Relaxed crystal structures

SnP2O6 (Pbca), relaxed in r2SCAN+rVV10:
{"group": "Pbca", "cell": {"a": 7.329, "b": 9.11, "c": 16.162}, "sites": [["Sn", "8c", 0.0448, 0.0045, 0.1878], ["P", "8c", 0.115, 0.7024, 0.0793], ["P", "8c", 0.2306, 0.7434, 0.9103], ["O", "8c", 0.0711, 0.6551, 0.4007], ["O", "8c", 0.0951, 0.1576, 0.4323], ["O", "8c", 0.1309, 0.6337, 0.5866], ["O", "8c", 0.1918, 0.6118, 0.1474], ["O", "8c", 0.2005, 0.6512, 0.9937], ["O", "8c", 0.2246, 0.1396, 0.8424]]}
